Relaxed structures from a DFT study of interstitial H near the interface of pseudomorphic Al0.25Ga0.75N on GaN(0001)

They can include metastable forms and reference structures, such as a clean host or a free molecule. Learned potentials proposed many of the starting structures, and made any amorphous part.

A periodic cell (Al40Ga280N320), relaxed in HSE06:
640
Lattice="12.7344 11.0283 0 -12.7344 11.0283 0 0 0 25.7721" pbc="T T T"
N -0.001 1.84 0.712
N -4.778 4.594 0.712
N -1.591 4.594 0.712
N 1.589 4.594 0.712
N 4.776 4.594 0.712
N -6.368 7.352 0.668
N -3.185 7.354 0.712
N -0.001 7.352 0.668
N 3.182 7.355 0.712
N 6.366 7.352 0.668
N -11.142 10.108 0.712
N -7.962 10.108 0.712
N -4.775 10.108 0.712
N -1.595 10.108 0.712
N 1.593 10.108 0.712
N 4.772 10.108 0.712
N 7.96 10.108 0.712
N 11.139 10.108 0.712
N -9.552 12.866 0.668
N -6.368 12.869 0.712
N -3.185 12.866 0.668
N -0.001 12.869 0.712
N 3.182 12.866 0.668
N 6.366 12.869 0.712
N 9.55 12.866 0.668
N -4.778 15.622 0.712
N -1.591 15.622 0.712
N 1.589 15.622 0.712
N 4.776 15.622 0.712
N -3.185 18.383 0.712
N -0.001 18.381 0.668
N 3.182 18.383 0.712
Ga -3.185 3.671 1.335
Ga -0.001 3.676 1.348
Ga 3.182 3.671 1.335
Ga -4.781 6.436 1.335
Ga -1.588 6.436 1.335
Ga 1.586 6.436 1.335
Ga 4.779 6.436 1.335
Ga -9.552 9.19 1.348
Ga -6.368 9.185 1.335
Ga -3.185 9.19 1.348
Ga -0.001 9.185 1.335
Ga 3.182 9.19 1.348
Ga 6.366 9.185 1.335
Ga 9.55 9.19 1.348
Ga -11.139 11.95 1.335
Ga -7.965 11.95 1.335
Ga -4.772 11.95 1.335
Ga -1.598 11.95 1.335
Ga 1.595 11.95 1.335
Ga 4.769 11.95 1.335
Ga 7.963 11.95 1.335
Ga 11.137 11.95 1.335
Ga -6.368 14.704 1.348
Ga -3.185 14.699 1.335
Ga -0.001 14.704 1.348
Ga 3.182 14.699 1.335
Ga 6.366 14.704 1.348
Ga -4.781 17.464 1.335
Ga -1.588 17.464 1.335
Ga 1.586 17.464 1.335
Ga 4.779 17.464 1.335
Ga -0.001 20.213 1.335
N -3.185 3.674 3.293
N -0.001 3.676 3.301
N 3.182 3.674 3.293
N -4.778 6.434 3.293
N -1.591 6.434 3.293
N 1.589 6.434 3.293
N 4.776 6.434 3.293
N -9.552 9.19 3.301
N -6.368 9.188 3.293
N -3.185 9.19 3.301
N -0.001 9.188 3.293
N 3.182 9.19 3.301
N 6.366 9.188 3.293
N 9.55 9.19 3.301
N -11.142 11.948 3.293
N -7.962 11.948 3.293
N -4.775 11.948 3.293
N -1.595 11.948 3.293
N 1.592 11.948 3.293
N 4.772 11.948 3.293
N 7.96 11.948 3.293
N 11.14 11.948 3.293
N -6.368 14.705 3.301
N -3.185 14.702 3.293
N -0.001 14.704 3.301
N 3.182 14.702 3.293
N 6.366 14.705 3.301
N -4.778 17.463 3.293
N -1.591 17.463 3.293
N 1.589 17.463 3.293
N 4.776 17.463 3.293
N -0.001 20.217 3.293
Ga -0.001 1.837 3.93
Ga -4.776 4.596 3.93
Ga -1.594 4.596 3.93
Ga 1.592 4.596 3.93
Ga 4.773 4.596 3.93
Ga -6.368 7.352 3.933
Ga -3.185 7.351 3.93
Ga -0.001 7.352 3.933
Ga 3.182 7.351 3.93
Ga 6.366 7.352 3.933
Ga -11.145 10.11 3.93
Ga -7.959 10.11 3.93
Ga -4.777 10.11 3.93
Ga -1.592 10.11 3.93
Ga 1.59 10.11 3.93
Ga 4.775 10.11 3.93
Ga 7.957 10.11 3.93
Ga 11.142 10.11 3.93
Ga -9.552 12.866 3.933
Ga -6.368 12.865 3.93
Ga -3.185 12.866 3.933
Ga -0.001 12.865 3.93
Ga 3.182 12.866 3.933
Ga 6.366 12.865 3.93
Ga 9.55 12.866 3.933
Ga -4.776 15.624 3.93
Ga -1.594 15.624 3.93
Ga 1.592 15.624 3.93
Ga 4.773 15.624 3.93
Ga -3.185 18.38 3.93
Ga -0.001 18.381 3.933
Ga 3.182 18.38 3.93
N -0.001 1.838 5.887
N -4.776 4.595 5.887
N -1.593 4.596 5.887
N 1.591 4.595 5.887
N 4.774 4.595 5.887
N -6.368 7.352 5.888
N -3.185 7.352 5.887
N -0.001 7.352 5.888
N 3.182 7.352 5.887
N 6.366 7.352 5.888
N -11.144 10.11 5.887
N -7.96 10.11 5.887
N -4.777 10.11 5.887
N -1.593 10.11 5.887
N 1.59 10.11 5.887
N 4.774 10.11 5.887
N 7.957 10.11 5.887
N 11.142 10.11 5.887
N -9.552 12.866 5.888
N -6.368 12.866 5.887
N -3.185 12.866 5.888
N -0.001 12.866 5.887
N 3.182 12.866 5.888
N 6.366 12.866 5.887
N 9.55 12.866 5.888
N -4.776 15.624 5.887
N -1.593 15.624 5.887
N 1.591 15.624 5.887
N 4.774 15.624 5.887
N -3.185 18.38 5.887
N -0.001 18.381 5.888
N 3.182 18.38 5.887
Ga -3.185 3.677 6.523
Ga -0.001 3.676 6.523
Ga 3.182 3.677 6.523
Ga -4.776 6.433 6.523
Ga -1.593 6.433 6.523
Ga 1.591 6.433 6.523
Ga 4.774 6.433 6.523
Ga -9.552 9.19 6.523
Ga -6.368 9.191 6.523
Ga -3.185 9.19 6.523
Ga -0.001 9.191 6.523
Ga 3.182 9.19 6.523
Ga 6.366 9.191 6.523
Ga 9.55 9.19 6.523
Ga -11.144 11.947 6.523
Ga -7.96 11.947 6.523
Ga -4.777 11.947 6.523
Ga -1.593 11.947 6.523
Ga 1.59 11.947 6.523
Ga 4.775 11.947 6.523
Ga 7.957 11.947 6.523
Ga 11.142 11.947 6.523
Ga -6.368 14.704 6.523
Ga -3.185 14.705 6.523
Ga -0.001 14.705 6.523
Ga 3.182 14.705 6.523
Ga 6.366 14.704 6.523
Ga -4.776 17.461 6.523
Ga -1.593 17.461 6.523
Ga 1.591 17.461 6.523
Ga 4.774 17.461 6.523
Ga -0.001 20.219 6.523
N -3.185 3.676 8.479
N -0.001 3.676 8.481
N 3.182 3.676 8.479
N -4.776 6.433 8.479
N -1.593 6.433 8.479
N 1.591 6.433 8.479
N 4.774 6.433 8.479
N -9.552 9.19 8.481
N -6.368 9.191 8.479
N -3.185 9.19 8.481
N -0.001 9.191 8.479
N 3.182 9.19 8.481
N 6.366 9.191 8.479
N 9.55 9.19 8.481
N -11.144 11.947 8.479
N -7.96 11.947 8.479
N -4.777 11.947 8.479
N -1.593 11.947 8.479
N 1.59 11.947 8.479
N 4.774 11.947 8.479
N 7.958 11.947 8.479
N 11.142 11.947 8.479
N -6.368 14.704 8.481
N -3.185 14.705 8.479
N -0.001 14.704 8.481
N 3.182 14.705 8.479
N 6.366 14.704 8.481
N -4.776 17.461 8.479
N -1.593 17.461 8.479
N 1.591 17.461 8.479
N 4.774 17.461 8.479
N -0.001 20.219 8.479
Ga -0.001 1.837 9.116
Ga -4.775 4.596 9.116
Ga -1.594 4.596 9.116
Ga 1.592 4.596 9.116
Ga 4.773 4.596 9.116
Ga -6.368 7.352 9.113
Ga -3.185 7.351 9.116
Ga -0.001 7.352 9.113
Ga 3.182 7.351 9.116
Ga 6.366 7.352 9.113
Ga -11.145 10.11 9.116
Ga -7.959 10.11 9.116
Ga -4.778 10.11 9.116
Ga -1.592 10.11 9.116
Ga 1.59 10.11 9.116
Ga 4.775 10.11 9.116
Ga 7.957 10.11 9.116
Ga 11.143 10.11 9.116
Ga -9.552 12.866 9.113
Ga -6.368 12.865 9.116
Ga -3.185 12.866 9.113
Ga -0.001 12.865 9.116
Ga 3.182 12.866 9.113
Ga 6.366 12.865 9.116
Ga 9.55 12.866 9.113
Ga -4.775 15.624 9.116
Ga -1.594 15.624 9.116
Ga 1.592 15.624 9.116
Ga 4.773 15.624 9.116
Ga -3.185 18.379 9.116
Ga -0.001 18.381 9.113
Ga 3.182 18.379 9.116
N -0.001 1.835 11.073
N -4.774 4.597 11.073
N -1.595 4.597 11.073
N 1.593 4.597 11.073
N 4.772 4.597 11.073
N -3.185 7.35 11.073
N 3.182 7.35 11.073
N -6.368 7.352 11.068
N -0.001 7.352 11.068
N 6.366 7.352 11.068
N -11.146 10.111 11.073
N -7.958 10.111 11.073
N -4.779 10.111 11.073
N -1.591 10.111 11.073
N 1.588 10.111 11.073
N 4.777 10.111 11.073
N 7.955 10.111 11.073
N 11.144 10.111 11.073
N -9.552 12.866 11.068
N -6.368 12.864 11.073
N -3.185 12.866 11.068
N -0.001 12.864 11.073
N 3.182 12.866 11.068
N 6.366 12.864 11.073
N 9.55 12.866 11.068
N -4.774 15.625 11.073
N -1.595 15.625 11.073
N 1.593 15.625 11.073
N 4.772 15.625 11.073
N -3.185 18.378 11.073
N -0.001 18.381 11.068
N 3.182 18.378 11.073
Ga -3.185 3.674 11.711
Ga -0.001 3.676 11.7
Ga 3.182 3.674 11.711
Ga -4.779 6.434 11.711
Ga -1.591 6.434 11.711
Ga 1.589 6.434 11.711
Ga 4.776 6.435 11.711
Ga -9.552 9.19 11.7
Ga -6.368 9.188 11.711
Ga -3.185 9.19 11.7
Ga -0.001 9.188 11.711
Ga 3.182 9.19 11.7
Ga 6.366 9.188 11.711
Ga 9.55 9.19 11.7
Ga -11.142 11.949 11.711
Ga -7.962 11.949 11.711
Ga -4.775 11.949 11.711
Ga -1.595 11.949 11.711
Ga 1.593 11.949 11.711
Ga 4.772 11.949 11.711
Ga 7.96 11.949 11.711
Ga 11.139 11.949 11.711
Ga -6.368 14.705 11.7
Ga -3.185 14.702 11.711
Ga -0.001 14.704 11.7
Ga 3.182 14.702 11.711
Ga 6.366 14.705 11.7
Ga -4.779 17.463 11.711
Ga -1.591 17.463 11.711
Ga 1.589 17.463 11.711
Ga 4.776 17.463 11.711
Ga -0.001 20.216 11.711
N -0.001 3.676 13.648
N -9.552 9.19 13.648
N -3.185 9.19 13.648
N 3.182 9.19 13.648
N 9.55 9.19 13.648
N -6.368 14.705 13.648
N -0.001 14.704 13.648
N 6.366 14.705 13.648
N -3.185 3.641 13.672
N 3.182 3.642 13.672
N -4.807 6.451 13.672
N -1.563 6.451 13.672
N 1.56 6.451 13.672
N 4.804 6.451 13.672
N -6.368 9.156 13.672
N -0.001 9.156 13.672
N 6.366 9.156 13.672
N -11.114 11.965 13.672
N -7.99 11.965 13.672
N -4.747 11.965 13.672
N -1.623 11.965 13.672
N 1.621 11.965 13.672
N 4.744 11.965 13.672
N 7.988 11.965 13.672
N 11.111 11.965 13.672
N -3.185 14.67 13.672
N 3.182 14.67 13.672
N -4.807 17.479 13.672
N -1.563 17.479 13.672
N 1.56 17.479 13.672
N 4.804 17.479 13.672
N -0.001 20.184 13.672
Ga -0.001 1.84 14.288
Ga -4.778 4.594 14.288
Ga -1.591 4.594 14.288
Ga 1.589 4.594 14.288
Ga 4.776 4.594 14.288
Al -6.368 7.352 14.274
Ga -3.185 7.354 14.288
Al -0.001 7.352 14.274
Ga 3.182 7.354 14.288
Al 6.366 7.352 14.274
Ga -11.142 10.109 14.288
Ga -7.962 10.109 14.288
Ga -4.775 10.108 14.288
Ga -1.595 10.108 14.288
Ga 1.592 10.108 14.288
Ga 4.773 10.108 14.288
Ga 7.959 10.108 14.288
Ga 11.14 10.109 14.288
Al -9.552 12.866 14.274
Ga -6.368 12.868 14.288
Al -3.185 12.866 14.274
Ga -0.001 12.868 14.288
Al 3.182 12.866 14.274
Ga 6.366 12.868 14.288
Al 9.55 12.866 14.274
Ga -4.778 15.623 14.288
Ga -1.591 15.623 14.288
Ga 1.589 15.623 14.288
Ga 4.776 15.623 14.288
Ga -3.185 18.382 14.288
Al -0.001 18.381 14.274
Ga 3.182 18.382 14.288
N -0.001 1.873 16.245
N -4.807 4.578 16.245
N -1.563 4.578 16.245
N 1.56 4.578 16.245
N 4.804 4.578 16.245
N -6.368 7.352 16.17
N -3.185 7.387 16.245
N -0.001 7.352 16.17
N 3.182 7.387 16.245
N 6.366 7.352 16.17
N -11.113 10.092 16.245
N -7.99 10.092 16.245
N -4.746 10.092 16.245
N -1.623 10.092 16.245
N 1.621 10.092 16.245
N 4.744 10.092 16.245
N 7.988 10.092 16.245
N 11.111 10.092 16.245
N -9.552 12.866 16.17
N -6.368 12.901 16.245
N -3.185 12.866 16.17
N -0.001 12.901 16.245
N 3.182 12.866 16.17
N 6.366 12.901 16.245
N 9.55 12.866 16.17
N -4.807 15.606 16.245
N -1.563 15.606 16.245
N 1.56 15.606 16.245
N 4.805 15.606 16.245
N -3.185 18.416 16.245
N -0.001 18.381 16.17
N 3.182 18.416 16.245
Ga -3.185 3.668 16.848
Al -0.001 3.676 16.844
Ga 3.182 3.668 16.848
Ga -4.784 6.437 16.848
Ga -1.586 6.438 16.848
Ga 1.583 6.437 16.848
Ga 4.781 6.438 16.848
Al -9.552 9.19 16.844
Ga -6.368 9.182 16.848
Al -3.185 9.19 16.844
Ga -0.001 9.182 16.848
Al 3.182 9.19 16.844
Ga 6.366 9.182 16.848
Al 9.55 9.19 16.844
Ga -11.137 11.952 16.848
Ga -7.967 11.952 16.848
Ga -4.769 11.952 16.848
Ga -1.6 11.952 16.848
Ga 1.598 11.952 16.848
Ga 4.767 11.952 16.848
Ga 7.965 11.952 16.848
Ga 11.134 11.952 16.848
Al -6.368 14.704 16.844
Ga -3.185 14.696 16.848
Al -0.001 14.704 16.844
Ga 3.182 14.696 16.848
Al 6.366 14.704 16.844
Ga -4.784 17.466 16.848
Ga -1.586 17.466 16.848
Ga 1.583 17.466 16.848
Ga 4.781 17.466 16.848
Ga -0.001 20.21 16.848
N -0.001 3.676 18.737
N -9.552 9.19 18.737
N -3.185 9.19 18.737
N 3.182 9.19 18.737
N 9.55 9.19 18.737
N -6.368 14.704 18.737
N -0.001 14.704 18.737
N 6.366 14.704 18.737
N -3.185 3.639 18.806
N 3.182 3.639 18.806
N -4.809 6.452 18.806
N -1.561 6.452 18.806
N 1.558 6.452 18.806
N 4.807 6.452 18.806
N -6.368 9.153 18.806
N -0.001 9.153 18.806
N 6.366 9.153 18.806
N -11.111 11.966 18.806
N -7.993 11.966 18.806
N -4.744 11.966 18.806
N -1.625 11.966 18.806
N 1.623 11.966 18.806
N 4.742 11.966 18.806
N 7.99 11.966 18.806
N 11.109 11.966 18.806
N -3.185 14.667 18.806
N 3.182 14.667 18.806
N -4.809 17.48 18.806
N -1.561 17.48 18.806
N 1.558 17.48 18.806
N 4.807 17.48 18.806
N -0.001 20.181 18.806
Ga -0.001 1.846 19.41
Ga -4.783 4.591 19.41
Ga -1.586 4.591 19.41
Ga 1.584 4.591 19.41
Ga 4.781 4.591 19.41
Al -6.368 7.352 19.409
Ga -3.185 7.36 19.41
Al -0.001 7.352 19.409
Ga 3.182 7.36 19.41
Al 6.366 7.352 19.409
Ga -11.137 10.106 19.41
Ga -7.967 10.105 19.41
Ga -4.77 10.106 19.41
Ga -1.6 10.106 19.41
Ga 1.597 10.106 19.41
Ga 4.768 10.105 19.41
Ga 7.965 10.105 19.41
Ga 11.135 10.106 19.41
Al -9.552 12.866 19.409
Ga -6.368 12.874 19.41
Al -3.185 12.866 19.409
Ga -0.001 12.874 19.41
Al 3.182 12.866 19.409
Ga 6.366 12.874 19.41
Al 9.55 12.866 19.409
Ga -4.783 15.62 19.41
Ga -1.586 15.62 19.41
Ga 1.584 15.62 19.41
Ga 4.781 15.62 19.41
Ga -3.185 18.388 19.41
Al -0.001 18.381 19.409
Ga 3.182 18.388 19.41
N -6.368 7.352 21.299
N -0.001 7.352 21.299
N 6.366 7.352 21.299
N -9.552 12.866 21.299
N -3.185 12.866 21.299
N 3.182 12.866 21.299
N 9.55 12.866 21.299
N -0.001 18.381 21.299
N -0.001 1.875 21.368
N -4.809 4.577 21.368
N -1.561 4.577 21.368
N 1.558 4.577 21.368
N 4.806 4.577 21.368
N -3.185 7.39 21.368
N 3.182 7.39 21.368
N -11.111 10.091 21.368
N -7.992 10.091 21.368
N -4.744 10.091 21.368
N -1.625 10.091 21.368
N 1.623 10.091 21.368
N 4.742 10.091 21.368
N 7.99 10.091 21.368
N 11.109 10.091 21.368
N -6.368 12.904 21.368
N -0.001 12.904 21.368
N 6.366 12.904 21.368
N -4.809 15.605 21.368
N -1.561 15.605 21.368
N 1.558 15.605 21.368
N 4.806 15.605 21.368
N -3.185 18.418 21.368
N 3.182 18.418 21.368
Ga -3.185 3.668 21.971
Al -0.001 3.676 21.973
Ga 3.182 3.668 21.971
Ga -4.784 6.438 21.971
Ga -1.586 6.438 21.971
Ga 1.583 6.438 21.971
Ga 4.782 6.438 21.971
Al -9.552 9.19 21.973
Ga -6.368 9.182 21.971
Al -3.185 9.19 21.973
Ga -0.001 9.182 21.971
Al 3.182 9.19 21.973
Ga 6.366 9.182 21.971
Al 9.55 9.19 21.973
Ga -11.136 11.952 21.971
Ga -7.968 11.952 21.971
Ga -4.769 11.952 21.971
Ga -1.601 11.952 21.971
Ga 1.598 11.952 21.971
Ga 4.767 11.952 21.971
Ga 7.965 11.952 21.971
Ga 11.134 11.952 21.971
Al -6.368 14.704 21.973
Ga -3.185 14.696 21.971
Al -0.001 14.705 21.973
Ga 3.182 14.696 21.971
Al 6.366 14.704 21.973
Ga -4.784 17.466 21.971
Ga -1.586 17.466 21.971
Ga 1.583 17.466 21.971
Ga 4.782 17.466 21.971
Ga -0.001 20.21 21.971
N -3.185 3.637 23.928
N 3.182 3.637 23.928
N -0.001 3.676 23.866
N -4.811 6.453 23.928
N -1.559 6.453 23.928
N 1.556 6.453 23.928
N 4.808 6.453 23.928
N -9.552 9.19 23.866
N -6.368 9.151 23.928
N -3.185 9.19 23.866
N -0.001 9.151 23.928
N 3.182 9.19 23.866
N 6.366 9.151 23.928
N 9.55 9.19 23.866
N -11.11 11.967 23.928
N -7.994 11.967 23.928
N -4.742 11.967 23.928
N -1.627 11.967 23.928
N 1.625 11.967 23.928
N 4.74 11.967 23.928
N 7.992 11.967 23.928
N 11.107 11.967 23.928
N -6.368 14.705 23.866
N -3.185 14.665 23.928
N -0.001 14.705 23.866
N 3.182 14.665 23.928
N 6.366 14.705 23.866
N -4.811 17.481 23.928
N -1.559 17.481 23.928
N 1.556 17.481 23.928
N 4.808 17.481 23.928
N -0.001 20.179 23.928
Ga -0.001 1.843 24.53
Ga -4.781 4.593 24.53
Ga -1.589 4.593 24.531
Ga 1.586 4.593 24.53
Ga 4.779 4.593 24.53
Al -6.368 7.352 24.54
Ga -3.185 7.357 24.53
Al -0.001 7.352 24.54
Ga 3.182 7.357 24.53
Al 6.366 7.352 24.54
Ga -11.139 10.107 24.531
Ga -7.965 10.107 24.53
Ga -4.772 10.107 24.531
Ga -1.597 10.107 24.53
Ga 1.595 10.107 24.531
Ga 4.77 10.107 24.53
Ga 7.962 10.107 24.531
Ga 11.137 10.107 24.53
Al -9.552 12.866 24.54
Ga -6.368 12.871 24.53
Al -3.185 12.866 24.54
Ga -0.001 12.871 24.53
Al 3.182 12.866 24.54
Ga 6.366 12.871 24.53
Al 9.55 12.866 24.54
Ga -4.781 15.621 24.53
Ga -1.589 15.621 24.531
Ga 1.586 15.621 24.53
Ga 4.779 15.621 24.53
Ga -3.185 18.386 24.53
Al -0.001 18.381 24.54
Ga 3.182 18.386 24.53
